Relaxed structures from a DFT study of interstitial H in amorphous InGaZnO4 (cooled at 3 K/ps)

They can include metastable forms and reference structures, such as a clean host or a free molecule. Learned potentials proposed many of the starting structures, and made any amorphous part.

A periodic cell (Ga24HIn24O96Zn24, charge +1), relaxed in HSE06:
169
Lattice="12.8569 0 0 0 12.8569 0 0 0 12.8569" pbc="T T T"
Ga 9.58 7.405 0.091
O 3.869 12.695 0.077
In 8.071 2.965 0.242
H 11.015 5.37 0.15
Ga 2.544 1.185 0.256
O 9.883 9.135 0.288
Zn 2.42 11.166 0.353
O 1.155 12.702 0.376
Zn 10.243 0.018 0.565
O 6.468 4.469 0.746
O 10.979 6.148 0.739
O 6.712 9.268 0.679
Zn 0.11 6.843 0.918
O 3.833 7.147 0.872
Ga 4.678 4.065 0.995
O 8.071 6.816 0.983
Zn 4.298 9.016 0.987
In 5.579 0.59 1.1
O 0.079 8.726 1.116
O 4.192 2.23 1.223
Zn 0.385 3.544 1.178
Zn 7.533 10.963 1.334
O 1.136 5.312 1.377
In 11.131 10.205 1.527
O 7.201 1.744 1.722
O 1.567 2.066 1.719
O 9.401 4.003 1.722
O 9.289 11.634 1.775
O 11.312 0.777 2.025
O 2.811 10.211 2.036
Ga 6.769 8.164 2.207
O 6.029 11.789 2.224
In 0.404 0.229 2.339
Zn 10.463 2.433 2.364
In 7.765 5.223 2.404
O 3.943 4.582 2.584
Ga 10.868 5.244 2.608
O 12.836 11.027 2.73
O 5.037 8.824 2.798
In 1.224 9.161 2.814
O 11.887 3.718 2.861
In 4.172 6.737 2.998
In 3.074 2.595 3.107
Ga 1.28 5.669 3.129
O 6.306 6.556 3.074
In 4.439 10.962 3.217
O 2.154 7.27 3.343
O 8.039 8.977 3.252
O 12.337 6.28 3.428
O 10.841 9.41 3.428
Zn 9.562 12.636 3.423
O 3.509 0.018 3.473
Ga 7.434 2.208 3.458
O 9.49 6.076 3.52
O 9.197 1.749 3.797
Zn 9.677 8.015 3.839
O 7.073 3.946 3.901
O 1.67 4.161 4.124
O 0.887 1 4.306
O 6.399 1.241 4.602
Ga 7.654 10.008 4.681
In 11.893 10.593 4.725
Zn 12.753 3.715 4.823
O 8.42 11.688 4.819
O 11.002 12.51 4.797
O 0.478 8.875 4.877
O 5.891 10.722 4.883
Zn 6.124 5.324 4.973
O 3.76 2.614 5.067
O 4.264 6.009 5.095
In 2.491 12.692 5.212
In 12.471 7.028 5.399
O 3.223 10.474 5.369
Ga 12.395 0.605 5.498
Zn 9.729 2.461 5.489
Zn 3.102 4.437 5.453
Zn 9.383 5.886 5.562
O 0.781 11.467 5.59
O 10.496 7.495 5.705
Ga 5.424 2.287 5.76
O 11.761 2.388 5.787
In 6.693 12.401 5.897
Ga 1.62 9.795 6.082
O 7.469 6.22 6.193
O 8.085 9.033 6.165
O 9.406 4.141 6.299
O 0.062 5.217 6.25
O 5.24 8.316 6.261
Ga 4.762 10.043 6.269
Zn 9.723 12.085 6.434
O 5.833 3.906 6.555
Ga 3.977 6.898 6.743
O 2.505 8.067 6.828
O 11.012 10.599 6.766
Ga 6.853 7.791 7
Zn 9.914 8.967 6.97
O 5.885 1.071 7.098
O 9.59 1.211 7.066
O 2.868 0.298 7.162
O 3.01 5.061 7.32
O 12.373 0.242 7.369
In 7.738 4.483 7.483
O 8.041 11.885 7.52
O 5.359 11.168 7.551
O 0.675 9.805 7.721
In 11.332 2.117 7.89
Zn 4.55 3.936 8.054
In 1.062 4.932 8.085
O 5.266 6.549 8.074
Ga 12.325 11.25 8.111
Zn 1.36 0.908 8.15
In 7.922 0.983 8.371
Ga 1.639 8.355 8.449
In 4.496 0.324 8.536
O 0.445 2.688 8.505
O 0.594 6.922 8.73
O 10.184 8.262 8.722
O 7.312 8.437 8.677
O 7.52 2.93 8.775
O 8.621 5.663 8.95
In 7.002 10.667 8.939
O 3.826 2.337 8.962
Ga 8.71 7.42 9.38
O 2.783 9.399 9.391
O 1.025 12.215 9.35
Zn 11.705 7.41 9.51
O 6.38 12.791 9.574
O 10.57 2.908 9.663
O 11.469 11.204 9.727
O 5.187 4.478 9.943
Ga 5.148 6.336 9.884
Ga 2.285 11.053 9.958
O 1.528 4.507 10.146
Zn 9.812 4.677 10.172
O 3.776 12.077 10.198
O 8.857 0.542 10.26
O 11.52 5.635 10.313
Zn 6.841 3.489 10.452
O 5.687 10.008 10.506
O 3.588 6.99 10.65
O 8.38 10.299 10.577
In 0.338 2.666 10.681
In 3.425 3.43 10.67
Zn 4.091 8.858 10.711
Ga 10.208 1.586 10.903
O 11.974 1.075 11.016
In 10.35 9.969 11.013
Ga 7.23 0.424 11.142
O 11.799 8.514 11.085
Ga 0.238 5.444 11.195
O 6.253 7.034 11.158
O 8.868 7.487 11.243
In 12.73 12.06 11.289
O 2.158 2.04 11.54
O 8.342 4.361 11.511
O 1.346 10.557 11.543
In 7.173 8.908 11.561
Ga 4.885 11.469 11.589
O 6.621 2.038 11.771
O 1.185 6.825 12.008
Zn 0.534 8.859 11.984
O 12.59 3.952 12.239
Zn 7.216 5.817 12.253
Ga 3.027 6.353 12.321
O 3.893 10.035 12.305
O 3.642 4.595 12.395
O 6.494 12.137 12.378
O 9.644 1.67 12.637
O 11.216 11.384 12.561

A periodic cell (Ga24HIn24O96Zn24, charge -1), relaxed in r2SCAN:
169
Lattice="12.8569 0 0 0 12.8569 0 0 0 12.8569" pbc="T T T"
O 9.91 9.112 0.122
O 3.848 12.661 0.107
In 8.013 2.915 0.226
Ga 2.542 1.223 0.278
Ga 9.614 7.339 0.258
Zn 2.407 11.169 0.417
O 1.156 12.739 0.414
Zn 10.232 12.84 0.563
O 6.47 4.465 0.718
Zn 12.677 6.836 0.701
O 6.711 9.271 0.709
O 3.963 7.1 0.844
Ga 4.694 4.051 0.966
O 7.977 6.841 1.041
O 0.084 8.746 1.027
Zn 4.338 8.99 0.995
O 4.129 2.227 1.22
Zn 0.26 3.625 1.198
In 5.464 0.516 1.269
O 10.837 6.517 1.345
Zn 7.533 10.971 1.328
O 0.916 5.421 1.446
In 11.138 10.125 1.466
O 7.118 1.674 1.723
O 1.488 2.156 1.683
O 9.205 3.852 1.707
O 9.3 11.584 1.777
O 11.253 0.821 2.043
O 2.804 10.163 2.051
Ga 6.807 8.1 2.217
In 0.364 0.265 2.337
O 6.038 11.696 2.3
Zn 10.418 2.504 2.361
In 7.793 5.188 2.455
O 3.953 4.582 2.555
O 12.798 11.029 2.698
Ga 10.997 5.468 2.835
O 5.063 8.772 2.811
In 1.167 9.119 2.784
O 11.801 3.798 2.937
In 4.182 6.709 2.999
In 2.965 2.718 3.091
Ga 1.208 5.78 3.182
O 6.315 6.505 3.163
O 2.193 7.316 3.344
O 8.084 8.898 3.279
In 4.418 10.87 3.276
O 3.565 0.017 3.357
Ga 7.419 2.186 3.437
O 10.861 9.327 3.401
Zn 9.612 12.634 3.392
O 9.447 5.988 3.726
O 9.168 1.706 3.814
O 12.392 6.316 3.829
O 7.023 3.895 3.942
Zn 9.732 7.936 3.928
O 1.658 4.221 4.124
O 0.927 1.128 4.255
O 6.334 1.21 4.557
Ga 7.687 9.957 4.686
In 11.883 10.555 4.694
Zn 12.717 3.733 4.838
O 8.461 11.65 4.79
O 11.032 12.492 4.783
O 0.514 8.922 4.948
O 5.93 10.665 4.928
Zn 6.107 5.326 4.968
In 2.596 0.031 5.142
O 3.661 2.547 5.096
O 4.214 5.952 5.114
O 3.3 10.559 5.301
O 0.816 11.621 5.421
Ga 12.479 0.549 5.472
Zn 9.738 2.428 5.473
Zn 2.994 4.421 5.551
Ga 5.38 2.264 5.738
Zn 9.484 5.84 5.723
O 11.765 2.323 5.756
In 12.588 7.054 5.838
In 6.72 12.388 5.84
O 10.545 7.482 5.857
Ga 1.661 9.995 5.992
O 7.499 6.16 6.196
O 5.303 8.257 6.175
O 8.121 8.998 6.188
O 0.013 5.041 6.347
Ga 4.757 9.973 6.296
O 9.462 4.059 6.404
Zn 9.735 12.059 6.412
O 5.771 3.88 6.542
Ga 3.985 6.892 6.742
O 2.701 8.271 6.848
O 11.034 10.579 6.771
O 9.589 1.145 7.045
Ga 6.881 7.733 6.997
Zn 9.907 8.967 7.05
O 5.859 1.017 7.064
O 2.862 0.234 7.16
O 12.419 0.239 7.36
O 2.929 5.119 7.386
In 7.701 4.434 7.473
O 8.026 11.822 7.492
O 5.298 11.069 7.629
O 0.815 10.056 7.668
In 11.336 2.117 7.854
Zn 4.475 3.937 8.028
O 5.328 6.515 8.023
O 0.41 7.166 8.056
Ga 12.319 11.318 8.118
Zn 1.409 0.925 8.183
In 0.877 4.922 8.233
Ga 1.625 8.504 8.345
In 7.933 0.922 8.37
In 4.502 0.272 8.54
O 0.452 2.641 8.541
O 7.478 2.869 8.74
O 7.306 8.381 8.685
O 10.144 8.304 8.843
O 3.783 2.311 8.917
O 8.678 5.645 8.901
In 6.998 10.61 8.952
Zn 11.744 7.355 9.383
O 1.056 12.289 9.438
Ga 8.682 7.374 9.462
O 10.5 2.842 9.622
O 2.662 9.349 9.552
O 6.383 12.746 9.584
O 11.854 5.417 9.726
O 11.418 11.327 9.695
Ga 5.237 6.319 9.842
O 5.213 4.454 9.892
Ga 2.274 11.07 10.036
Zn 9.898 4.644 10.064
O 1.554 4.551 10.216
O 3.811 12.035 10.226
O 8.842 0.48 10.258
Zn 6.867 3.481 10.424
O 8.427 10.218 10.546
In 3.424 3.445 10.64
O 3.699 6.978 10.601
O 5.726 9.967 10.569
In 0.382 2.659 10.697
O 12.131 8.679 10.703
Zn 4.13 8.842 10.72
Ga 10.189 1.544 10.902
In 10.44 9.882 10.901
O 11.962 1.101 11.079
O 6.385 6.987 11.091
Ga 7.216 0.406 11.171
Ga 0.084 5.494 11.313
O 8.956 7.313 11.326
In 12.727 12.085 11.323
O 8.401 4.304 11.44
O 2.213 1.988 11.506
In 7.264 8.868 11.625
O 1.359 10.609 11.628
Ga 4.901 11.439 11.643
O 6.577 2.039 11.718
O 1.345 6.862 11.943
Zn 0.708 8.788 11.919
H 11.783 6.434 12.053
O 12.573 3.884 12.218
Zn 7.327 5.774 12.226
Ga 3.1 6.361 12.279
O 3.888 10.005 12.33
O 3.65 4.581 12.384
O 6.502 12.124 12.436
O 11.209 11.373 12.548
O 9.561 1.578 12.617

A periodic cell (Ga24HIn24O96Zn24, charge -1), relaxed in HSE06:
169
Lattice="12.8569 0 0 0 12.8569 0 0 0 12.8569" pbc="T T T"
O 9.939 9.115 0.133
O 3.855 12.683 0.116
In 8.013 2.913 0.216
Ga 2.55 1.237 0.303
Ga 9.618 7.349 0.257
Zn 2.411 11.192 0.428
O 1.171 12.761 0.449
Zn 10.25 12.854 0.571
O 6.472 4.467 0.707
Zn 12.676 6.836 0.697
O 6.745 9.271 0.696
O 3.956 7.107 0.841
Ga 4.703 4.055 0.958
O 7.985 6.844 1.029
O 0.091 8.744 1.037
Zn 4.295 8.995 0.999
O 4.139 2.235 1.246
Zn 0.271 3.631 1.203
In 5.471 0.516 1.272
O 10.834 6.503 1.331
Zn 7.543 10.973 1.335
O 0.904 5.427 1.46
In 11.15 10.134 1.468
O 7.11 1.682 1.717
O 1.504 2.172 1.712
O 9.17 3.833 1.712
O 9.313 11.595 1.777
O 11.269 0.843 2.042
O 2.805 10.163 2.057
Ga 6.807 8.114 2.206
In 0.359 0.266 2.345
O 6.034 11.694 2.288
Zn 10.415 2.519 2.382
In 7.789 5.202 2.435
O 3.95 4.611 2.532
O 12.805 11.025 2.698
Ga 11.004 5.492 2.839
O 5.066 8.786 2.799
In 1.173 9.123 2.78
O 11.786 3.817 2.952
In 4.186 6.723 2.99
In 2.973 2.778 3.086
O 6.31 6.519 3.133
Ga 1.206 5.796 3.187
O 2.198 7.325 3.324
O 8.066 8.913 3.285
In 4.43 10.862 3.283
Ga 7.432 2.215 3.419
O 10.858 9.347 3.397
Zn 9.611 12.637 3.398
O 3.597 12.819 3.418
O 9.442 6.009 3.702
O 9.168 1.713 3.82
O 12.394 6.318 3.844
O 7.015 3.919 3.911
Zn 9.722 7.96 3.924
O 1.653 4.242 4.129
O 0.92 1.076 4.263
O 6.369 1.245 4.56
Ga 7.674 9.961 4.697
In 11.893 10.547 4.691
O 8.454 11.649 4.79
O 11.035 12.476 4.784
Zn 12.707 3.75 4.851
O 0.509 8.898 4.944
O 5.929 10.688 4.949
Zn 6.105 5.328 4.963
O 3.683 2.589 5.058
O 4.217 5.974 5.11
In 2.573 12.828 5.148
O 3.293 10.533 5.324
O 0.81 11.578 5.435
Ga 12.467 0.54 5.476
Zn 9.747 2.412 5.497
Zn 3.005 4.438 5.548
Ga 5.375 2.266 5.727
Zn 9.447 5.847 5.692
O 11.776 2.315 5.779
In 12.57 7.045 5.849
O 10.541 7.473 5.845
In 6.733 12.418 5.811
Ga 1.659 9.95 5.997
O 7.48 6.163 6.205
O 5.296 8.275 6.191
O 8.119 8.987 6.177
Ga 4.761 9.99 6.314
O 9.422 4.065 6.365
O 0.013 5.048 6.364
Zn 9.726 12.043 6.412
O 5.773 3.874 6.542
Ga 3.987 6.901 6.743
O 11.025 10.566 6.763
O 2.686 8.256 6.864
O 5.831 0.998 7.036
Ga 6.871 7.74 6.998
Zn 9.902 8.945 7.049
O 2.867 0.261 7.145
O 9.603 1.13 7.063
O 12.42 0.213 7.359
O 2.925 5.11 7.386
In 7.701 4.43 7.465
O 7.998 11.83 7.481
O 0.802 10.036 7.667
O 5.273 11.048 7.675
In 11.356 2.076 7.872
Zn 4.476 3.929 8.031
O 5.313 6.531 8.028
O 0.404 7.161 8.062
Ga 12.305 11.287 8.102
Zn 1.406 0.899 8.187
In 0.879 4.921 8.238
In 7.938 0.914 8.371
Ga 1.614 8.498 8.355
In 4.502 0.264 8.531
O 0.449 2.619 8.562
O 7.466 2.855 8.711
O 7.312 8.392 8.674
O 10.134 8.264 8.829
O 3.807 2.3 8.939
O 8.658 5.635 8.906
In 6.989 10.615 8.954
Zn 11.737 7.344 9.393
O 1.059 12.276 9.45
Ga 8.664 7.365 9.466
O 10.481 2.822 9.6
O 2.622 9.342 9.581
O 6.384 12.754 9.573
O 11.868 5.403 9.73
O 11.421 11.295 9.688
Ga 5.243 6.316 9.841
O 5.212 4.457 9.89
Zn 9.902 4.633 10.049
Ga 2.275 11.07 10.063
O 1.564 4.536 10.202
O 3.814 12.03 10.224
O 8.836 0.481 10.253
Zn 6.879 3.478 10.403
O 8.431 10.201 10.535
In 3.43 3.442 10.639
O 3.733 6.991 10.625
O 5.735 9.971 10.577
In 0.403 2.642 10.708
O 12.109 8.67 10.718
Zn 4.128 8.862 10.712
Ga 10.188 1.542 10.895
In 10.432 9.871 10.914
O 6.43 6.984 11.05
O 11.964 1.094 11.051
Ga 7.209 0.416 11.16
Ga 0.099 5.479 11.31
O 8.973 7.338 11.326
In 12.706 12.072 11.296
O 8.403 4.299 11.435
O 2.226 2.005 11.531
In 7.262 8.868 11.615
O 1.345 10.627 11.647
Ga 4.902 11.448 11.644
O 6.592 2.048 11.707
O 1.352 6.851 11.935
Zn 0.695 8.791 11.921
H 11.788 6.419 12.044
O 12.601 3.87 12.213
Zn 7.341 5.774 12.22
Ga 3.105 6.359 12.278
O 3.888 10.024 12.329
O 3.663 4.582 12.374
O 6.493 12.142 12.423
O 11.217 11.379 12.549
O 9.562 1.579 12.603

A periodic cell (Ga24HIn24O96Zn24, charge -1), relaxed in r2SCAN:
169
Lattice="12.8569 0 0 0 12.8569 0 0 0 12.8569" pbc="T T T"
Ga 2.467 1.231 0.243
In 7.919 2.841 0.214
Ga 9.632 7.279 0.201
O 9.867 9.063 0.22
Zn 2.437 11.184 0.419
O 1.138 12.715 0.447
Zn 10.159 12.706 0.61
O 6.7 9.229 0.707
O 6.401 4.451 0.806
Zn 0.005 6.859 0.782
O 3.956 7.137 0.874
Ga 4.632 4.031 1.02
O 10.998 6.329 1.014
O 8.026 6.786 1.039
Zn 4.424 9.034 1.005
In 5.461 0.552 1.075
Zn 0.312 3.675 1.121
O 0.133 8.762 1.071
O 4.044 2.22 1.16
Zn 7.473 10.983 1.302
O 1.076 5.413 1.448
In 11.124 10.076 1.52
O 9.168 3.78 1.619
O 1.429 2.167 1.658
O 6.937 1.781 1.788
O 11.206 0.857 1.932
O 9.268 11.469 1.882
O 2.827 10.223 2.085
Ga 6.834 8.084 2.223
O 5.973 11.77 2.249
In 0.309 0.305 2.337
Zn 10.406 2.525 2.375
In 7.813 5.127 2.449
O 3.932 4.548 2.628
Ga 11.073 5.529 2.704
O 12.767 11.059 2.708
O 5.092 8.778 2.825
In 1.214 9.151 2.821
O 11.815 3.834 2.865
In 4.216 6.727 3.01
In 2.954 2.605 3.092
O 6.349 6.481 3.144
Ga 1.291 5.759 3.197
O 3.47 0.182 3.339
O 8.087 8.889 3.3
In 4.409 10.971 3.295
O 2.23 7.325 3.404
O 10.923 9.25 3.442
Zn 9.516 12.619 3.422
Ga 7.347 2.155 3.494
O 9.525 5.993 3.617
O 12.447 6.402 3.698
O 9.126 1.696 3.78
O 7.088 3.893 4.021
Zn 9.686 7.953 3.997
O 1.677 4.19 4.128
O 0.879 1.25 4.245
O 6.323 1.176 4.666
Ga 7.648 9.974 4.675
In 11.857 10.602 4.672
Zn 12.727 3.707 4.787
O 8.419 11.662 4.837
O 11.002 12.528 4.766
Zn 6.153 5.354 4.948
O 5.894 10.654 4.922
O 0.575 9.027 4.961
O 4.274 5.962 5.115
In 2.601 0.221 5.172
O 3.661 2.516 5.162
O 3.311 10.66 5.276
Zn 9.681 2.418 5.448
O 0.789 11.779 5.35
Ga 12.454 0.588 5.468
Zn 3.047 4.436 5.502
O 11.719 2.353 5.725
Zn 9.532 5.788 5.656
In 12.606 7.104 5.738
Ga 5.388 2.257 5.822
O 10.552 7.456 5.833
Ga 1.644 10.235 5.932
In 6.669 12.32 5.962
O 5.448 8.24 6.126
O 7.548 6.184 6.162
O 8.211 9.024 6.151
O 0.02 5.087 6.256
Ga 4.681 9.886 6.318
O 9.418 4.046 6.384
Zn 9.726 12.079 6.423
O 5.752 3.882 6.614
Ga 4.121 6.899 6.749
O 11.084 10.614 6.777
O 3.035 8.453 6.913
O 9.557 1.169 7.019
Ga 7.006 7.777 6.984
Zn 9.972 8.985 7.034
O 2.881 0.228 7.193
O 5.932 1.058 7.183
O 2.957 5.165 7.332
O 12.402 0.278 7.373
In 7.66 4.478 7.455
O 8.065 11.826 7.542
O 5.347 11.07 7.567
O 0.958 10.238 7.651
In 11.314 2.16 7.812
O 0.483 7.354 7.838
Zn 4.381 3.927 8.057
In 0.919 4.959 8.135
O 5.396 6.525 8.072
Ga 12.338 11.375 8.14
Zn 1.467 0.991 8.235
Ga 1.74 8.615 8.213
In 7.935 0.967 8.398
O 0.479 2.679 8.506
In 4.555 0.238 8.586
O 7.43 8.39 8.682
O 10.242 8.323 8.817
O 7.688 2.987 8.881
O 8.726 5.636 8.868
O 3.813 2.248 8.96
In 7.05 10.628 8.988
Zn 11.882 7.453 9.3
Ga 8.805 7.349 9.439
O 1.033 12.394 9.509
O 10.745 2.921 9.628
O 12.282 5.602 9.618
O 2.516 9.322 9.67
O 6.473 12.712 9.68
O 11.569 11.137 9.768
O 5.103 4.441 9.887
Ga 5.201 6.305 9.876
Zn 9.329 4.19 10.002
Ga 2.208 11.097 10.043
O 1.77 4.542 10.085
O 8.975 0.64 10.159
O 3.81 11.958 10.174
Zn 6.577 3.295 10.448
O 5.719 9.915 10.521
In 0.155 2.705 10.631
O 3.646 6.974 10.625
O 8.447 10.269 10.618
In 3.388 3.346 10.7
Zn 4.089 8.842 10.722
O 11.949 8.359 11.01
In 10.438 9.819 11.001
Ga 10.112 1.714 11.146
Ga 0.491 5.49 11.102
O 6.293 7.004 11.159
Ga 7.465 0.337 11.307
O 8.94 7.372 11.295
O 11.864 1.145 11.362
O 8.015 4.282 11.445
In 12.7 12.145 11.403
O 2.025 2.002 11.493
In 7.263 8.85 11.607
Ga 4.929 11.415 11.584
O 1.326 10.642 11.653
O 6.431 1.886 11.762
Zn 0.655 8.871 11.922
H 10.041 3.072 11.974
O 1.31 6.878 12.016
O 12.689 4.111 12.139
Zn 7.128 5.768 12.329
Ga 3.132 6.366 12.322
O 3.9 10.01 12.333
O 3.631 4.579 12.409
O 6.51 12.015 12.432
O 8.868 0.935 12.612
O 11.208 11.29 12.584
O 3.807 12.687 12.855

A periodic cell (Ga24HIn24O96Zn24, charge -1), relaxed in HSE06:
169
Lattice="12.8569 0 0 0 12.8569 0 0 0 12.8569" pbc="T T T"
O 3.812 12.713 0.016
In 7.902 2.832 0.21
Ga 9.634 7.282 0.2
O 9.9 9.057 0.22
Ga 2.473 1.243 0.265
Zn 2.447 11.204 0.431
O 1.146 12.732 0.464
Zn 10.162 12.722 0.612
O 6.719 9.219 0.694
O 6.398 4.45 0.795
Zn 0.001 6.86 0.775
O 3.949 7.147 0.871
Ga 4.635 4.037 1.019
O 10.995 6.327 1.015
O 8.032 6.784 1.03
Zn 4.413 9.039 1
In 5.441 0.533 1.132
Zn 0.307 3.675 1.125
O 0.135 8.76 1.079
O 4.047 2.229 1.208
Zn 7.476 10.984 1.292
O 1.045 5.413 1.468
In 11.128 10.087 1.518
O 9.134 3.76 1.618
O 1.438 2.177 1.678
O 6.93 1.764 1.787
O 11.223 0.878 1.917
O 9.276 11.48 1.877
O 2.83 10.21 2.085
Ga 6.832 8.091 2.218
O 5.966 11.735 2.246
In 0.301 0.305 2.334
Zn 10.396 2.532 2.383
In 7.806 5.134 2.428
O 3.916 4.584 2.608
Ga 11.077 5.545 2.71
O 12.771 11.059 2.703
O 5.093 8.782 2.819
In 1.218 9.155 2.814
O 11.794 3.847 2.885
In 4.213 6.744 3.001
In 2.941 2.676 3.089
O 6.341 6.486 3.118
Ga 1.283 5.773 3.206
O 8.069 8.896 3.307
In 4.41 10.948 3.31
O 3.517 0.1 3.377
O 2.229 7.332 3.383
O 10.912 9.28 3.436
Zn 9.504 12.613 3.434
Ga 7.357 2.169 3.482
O 9.517 6.009 3.593
O 12.444 6.4 3.724
O 9.128 1.698 3.786
O 7.067 3.905 3.982
Zn 9.686 7.969 3.983
O 1.668 4.209 4.14
O 0.883 1.208 4.239
O 6.359 1.192 4.675
Ga 7.636 9.973 4.687
In 11.868 10.601 4.663
Zn 12.708 3.733 4.807
O 8.41 11.657 4.847
O 11.008 12.517 4.765
Zn 6.149 5.362 4.934
O 5.893 10.665 4.94
O 0.569 9.017 4.951
O 3.679 2.533 5.113
O 4.271 5.982 5.113
In 2.595 0.191 5.16
O 3.306 10.629 5.295
O 0.79 11.757 5.355
Ga 12.456 0.574 5.467
Zn 9.698 2.396 5.47
Zn 3.062 4.444 5.499
Zn 9.498 5.797 5.624
Ga 5.388 2.255 5.809
O 11.74 2.339 5.753
In 12.591 7.102 5.758
O 10.548 7.451 5.816
Ga 1.639 10.209 5.931
In 6.669 12.329 5.96
O 5.437 8.253 6.149
O 8.203 9.017 6.149
O 7.527 6.187 6.166
O 9.379 4.051 6.336
O 0.017 5.097 6.279
Ga 4.685 9.899 6.335
Zn 9.718 12.066 6.424
O 5.752 3.873 6.606
Ga 4.116 6.906 6.751
O 11.077 10.603 6.767
O 3.021 8.438 6.931
O 9.572 1.154 7.038
Ga 6.997 7.781 6.988
Zn 9.967 8.966 7.029
O 2.895 0.27 7.17
O 5.919 1.047 7.168
O 2.948 5.144 7.33
O 12.411 0.251 7.373
In 7.661 4.473 7.438
O 8.048 11.832 7.543
O 0.949 10.232 7.646
O 5.344 11.07 7.585
In 11.334 2.113 7.833
O 0.471 7.37 7.835
Zn 4.392 3.932 8.064
In 0.924 4.944 8.139
O 5.373 6.525 8.076
Ga 12.322 11.345 8.125
Zn 1.457 0.955 8.231
Ga 1.731 8.619 8.222
In 7.936 0.962 8.401
O 0.48 2.654 8.536
In 4.559 0.246 8.585
O 7.425 8.393 8.679
O 7.675 2.978 8.847
O 10.232 8.281 8.799
O 8.695 5.631 8.866
O 3.854 2.247 8.985
In 7.046 10.637 8.995
Zn 11.879 7.442 9.303
Ga 8.789 7.343 9.439
O 1.044 12.388 9.531
O 10.733 2.907 9.607
O 12.314 5.597 9.616
O 2.501 9.333 9.677
O 6.475 12.715 9.678
O 11.567 11.131 9.761
O 5.102 4.451 9.897
Ga 5.198 6.308 9.878
Zn 9.329 4.188 9.986
O 1.795 4.538 10.072
Ga 2.218 11.104 10.072
O 8.963 0.649 10.16
O 3.821 11.963 10.175
Zn 6.593 3.306 10.426
O 5.73 9.922 10.527
In 0.177 2.677 10.647
O 3.665 6.993 10.645
O 8.455 10.238 10.607
In 3.397 3.347 10.701
Zn 4.086 8.867 10.718
O 11.954 8.385 10.992
In 10.439 9.823 11.008
Ga 10.114 1.717 11.134
Ga 0.518 5.468 11.094
O 6.315 6.998 11.139
Ga 7.454 0.363 11.31
O 11.865 1.129 11.332
O 8.946 7.373 11.294
O 8.031 4.267 11.443
In 12.691 12.133 11.39
O 2.044 2.021 11.518
In 7.261 8.84 11.596
Ga 4.943 11.429 11.584
O 6.436 1.907 11.744
O 1.324 10.654 11.671
Zn 0.646 8.878 11.932
H 10.068 3.079 11.965
O 1.31 6.86 12.017
O 12.713 4.093 12.126
Zn 7.151 5.761 12.314
Ga 3.138 6.367 12.323
O 3.91 10.036 12.331
O 3.635 4.58 12.408
O 6.505 12.041 12.434
O 8.873 0.949 12.603
O 11.209 11.294 12.581
